Relaxed crystal structures

V20FeSi4C7 (Cmm2), relaxed in r2SCAN:
{"group": "Cmm2", "cell": {"a": 8.166, "b": 10.499, "c": 8.141}, "sites": [["V", "4d", 0.2525, 0, 0], ["V", "4d", 0.2612, 0, 0.4923], ["V", "4e", 0, 0.1323, 0.0855], ["V", "4e", 0, 0.1341, 0.3898], ["V", "4e", 0, 0.3664, 0.9081], ["V", "4e", 0, 0.3669, 0.5911], ["V", "8f", 0.1558, 0.3668, 0.2475], ["V", "8f", 0.1705, 0.1372, 0.7567], ["Fe", "2a", 0, 0, 0.6219], ["Si", "4c", 0.25, 0.25, 0.0037], ["Si", "4c", 0.25, 0.25, 0.4976], ["C", "2a", 0, 0, 0.8791], ["C", "2b", 0, 0.5, 0.1012], ["C", "2b", 0, 0.5, 0.3927], ["C", "4d", 0.1495, 0, 0.2463], ["C", "4d", 0.3565, 0, 0.748]]}

V20Si4C7As (Cmm2), relaxed in r2SCAN:
{"group": "Cmm2", "cell": {"a": 8.171, "b": 10.484, "c": 8.208}, "sites": [["V", "4d", 0.2383, 0, 0], ["V", "4d", 0.2475, 0, 0.4936], ["V", "4e", 0, 0.1333, 0.5853], ["V", "4e", 0, 0.1328, 0.8991], ["V", "4e", 0, 0.3623, 0.1103], ["V", "4e", 0, 0.3678, 0.4034], ["V", "8f", 0.1547, 0.1332, 0.2447], ["V", "8f", 0.1718, 0.3596, 0.733], ["Si", "4c", 0.25, 0.25, 0.486], ["Si", "4c", 0.25, 0.25, 0.9952], ["C", "2a", 0, 0, 0.0987], ["C", "2a", 0, 0, 0.3919], ["C", "2b", 0, 0.5, 0.5975], ["C", "4d", 0.1422, 0, 0.7425], ["C", "4d", 0.3499, 0, 0.2478], ["As", "2b", 0, 0.5, 0.8803]]}

V20BeSi4C7 (Cmm2), relaxed in r2SCAN:
{"group": "Cmm2", "cell": {"a": 8.134, "b": 10.482, "c": 8.049}, "sites": [["V", "4d", 0.2504, 0, 0], ["V", "4d", 0.2542, 0, 0.4984], ["V", "4e", 0, 0.132, 0.089], ["V", "4e", 0, 0.1347, 0.4018], ["V", "4e", 0, 0.3662, 0.5933], ["V", "4e", 0, 0.3666, 0.9086], ["V", "8f", 0.1557, 0.3674, 0.2503], ["V", "8f", 0.1679, 0.1384, 0.7549], ["Be", "2a", 0, 0, 0.6305], ["Si", "4c", 0.25, 0.25, 0.0046], ["Si", "4c", 0.25, 0.25, 0.4997], ["C", "2a", 0, 0, 0.8669], ["C", "2b", 0, 0.5, 0.1045], ["C", "2b", 0, 0.5, 0.3952], ["C", "4d", 0.1481, 0, 0.2501], ["C", "4d", 0.3539, 0, 0.7497]]}

V10BeSi2C3 (Cmmm), no spin, relaxed in r2SCAN:
{"group": "Cmmm", "cell": {"a": 8.174, "b": 10.508, "c": 8.123}, "sites": [["V", "8n", 0, 0.1345, 0.1517], ["V", "8n", 0, 0.3665, 0.3414], ["V", "8o", 0.2558, 0, 0.2471], ["V", "8p", 0.1557, 0.3671, 0], ["V", "8q", 0.1732, 0.1411, 0.5], ["Be", "4k", 0, 0, 0.3746], ["Si", "8m", 0.25, 0.25, 0.2463], ["C", "4g", 0.15, 0, 0], ["C", "4h", 0.3535, 0, 0.5], ["C", "4l", 0, 0.5, 0.1449]]}

V20Si4C7P (Cmm2), relaxed in r2SCAN:
{"group": "Cmm2", "cell": {"a": 8.143, "b": 10.486, "c": 8.135}, "sites": [["V", "4d", 0.2418, 0, 0], ["V", "4d", 0.2482, 0, 0.4962], ["V", "4e", 0, 0.1333, 0.5879], ["V", "4e", 0, 0.1332, 0.9023], ["V", "4e", 0, 0.3644, 0.1038], ["V", "4e", 0, 0.3677, 0.4058], ["V", "8f", 0.1555, 0.133, 0.2469], ["V", "8f", 0.1683, 0.3614, 0.7395], ["Si", "4c", 0.25, 0.25, 0.4907], ["Si", "4c", 0.25, 0.25, 0.9978], ["C", "2a", 0, 0, 0.1007], ["C", "2a", 0, 0, 0.3937], ["C", "2b", 0, 0.5, 0.6063], ["C", "4d", 0.1427, 0, 0.7453], ["C", "4d", 0.3512, 0, 0.2491], ["P", "2b", 0, 0.5, 0.8785]]}

V20GaSi4C7 (Cmm2), relaxed in r2SCAN:
{"group": "Cmm2", "cell": {"a": 8.194, "b": 10.498, "c": 8.157}, "sites": [["V", "4d", 0.2523, 0, 0], ["V", "4d", 0.2617, 0, 0.4943], ["V", "4e", 0, 0.1319, 0.0879], ["V", "4e", 0, 0.1386, 0.3868], ["V", "4e", 0, 0.3664, 0.593], ["V", "4e", 0, 0.3665, 0.9087], ["V", "8f", 0.1543, 0.3672, 0.2494], ["V", "8f", 0.1744, 0.1417, 0.7605], ["Ga", "2a", 0, 0, 0.6186], ["Si", "4c", 0.25, 0.25, 0.0086], ["Si", "4c", 0.25, 0.25, 0.4987], ["C", "2a", 0, 0, 0.8823], ["C", "2b", 0, 0.5, 0.1026], ["C", "2b", 0, 0.5, 0.3938], ["C", "4d", 0.1503, 0, 0.2476], ["C", "4d", 0.356, 0, 0.7497]]}

V20RuSi4C7 (Cmm2), relaxed in r2SCAN:
{"group": "Cmm2", "cell": {"a": 8.207, "b": 10.48, "c": 8.252}, "sites": [["V", "4d", 0.2538, 0, 0], ["V", "4d", 0.2649, 0, 0.4894], ["V", "4e", 0, 0.1327, 0.0832], ["V", "4e", 0, 0.1341, 0.3756], ["V", "4e", 0, 0.3662, 0.9085], ["V", "4e", 0, 0.3669, 0.5915], ["V", "8f", 0.1545, 0.3666, 0.2462], ["V", "8f", 0.1749, 0.1389, 0.7619], ["Ru", "2a", 0, 0, 0.6158], ["Si", "4c", 0.25, 0.25, 0.0062], ["Si", "4c", 0.25, 0.25, 0.4963], ["C", "2a", 0, 0, 0.8846], ["C", "2b", 0, 0.5, 0.0998], ["C", "2b", 0, 0.5, 0.3935], ["C", "4d", 0.1518, 0, 0.243], ["C", "4d", 0.3578, 0, 0.7482]]}

V20PdSi4C7 (Cmm2), relaxed in r2SCAN:
{"group": "Cmm2", "cell": {"a": 8.21, "b": 10.492, "c": 8.239}, "sites": [["V", "4d", 0.2534, 0, 0], ["V", "4d", 0.2652, 0, 0.4905], ["V", "4e", 0, 0.1316, 0.0856], ["V", "4e", 0, 0.1384, 0.3754], ["V", "4e", 0, 0.3671, 0.5918], ["V", "4e", 0, 0.3668, 0.9085], ["V", "8f", 0.1543, 0.3667, 0.2478], ["V", "8f", 0.1764, 0.1417, 0.7636], ["Pd", "2a", 0, 0, 0.6156], ["Si", "4c", 0.25, 0.25, 0.0085], ["Si", "4c", 0.25, 0.25, 0.4982], ["C", "2a", 0, 0, 0.8868], ["C", "2b", 0, 0.5, 0.101], ["C", "2b", 0, 0.5, 0.3922], ["C", "4d", 0.1514, 0, 0.2457], ["C", "4d", 0.3555, 0, 0.7482]]}

V20PtSi4C7 (Cmm2), relaxed in r2SCAN:
{"group": "Cmm2", "cell": {"a": 8.225, "b": 10.5, "c": 8.264}, "sites": [["V", "4d", 0.2539, 0, 0], ["V", "4d", 0.2662, 0, 0.49], ["V", "4e", 0, 0.1317, 0.0845], ["V", "4e", 0, 0.1368, 0.3732], ["V", "4e", 0, 0.3665, 0.9089], ["V", "4e", 0, 0.3675, 0.5918], ["V", "8f", 0.1542, 0.3668, 0.2473], ["V", "8f", 0.1781, 0.1416, 0.764], ["Pt", "2a", 0, 0, 0.6156], ["Si", "4c", 0.25, 0.25, 0.0091], ["Si", "4c", 0.25, 0.25, 0.4972], ["C", "2a", 0, 0, 0.8872], ["C", "2b", 0, 0.5, 0.1007], ["C", "2b", 0, 0.5, 0.3924], ["C", "4d", 0.1516, 0, 0.2439], ["C", "4d", 0.3575, 0, 0.7493]]}

V20RuSi4C7 (Cm), no spin, relaxed in r2SCAN:
{"group": "Cm", "cell": {"a": 10.391, "b": 8.208, "c": 8.295, "beta": 88.99}, "sites": [["V", "4b", 0, 0.2545, 0], ["V", "4b", -0.0043, 0.2624, 0.4916], ["V", "2a", 0.132, 0, 0.0692], ["V", "2a", 0.8693, 0, 0.091], ["V", "2a", 0.1364, 0, 0.3498], ["V", "2a", 0.8655, 0, 0.3915], ["V", "2a", 0.3651, 0, 0.9085], ["V", "2a", 0.6332, 0, 0.9081], ["V", "2a", 0.3602, 0, 0.5958], ["V", "2a", 0.632, 0, 0.5891], ["V", "4b", 0.3657, 0.1555, 0.2458], ["V", "4b", 0.6334, 0.153, 0.2482], ["V", "4b", 0.1406, 0.1895, 0.7707], ["V", "4b", 0.8687, 0.1622, 0.7502], ["Ru", "2a", 0.0581, 0, 0.606], ["Si", "4b", 0.2541, 0.2549, 0.0064], ["Si", "4b", 0.2452, 0.2472, 0.4974], ["C", "2a", 0.0003, 0, 0.8812], ["C", "2a", 0.4976, 0, 0.0997], ["C", "2a", 0.498, 0, 0.3946], ["C", "4b", -0.0009, 0.1527, 0.243], ["C", "4b", -0.003, 0.3597, 0.7482]]}
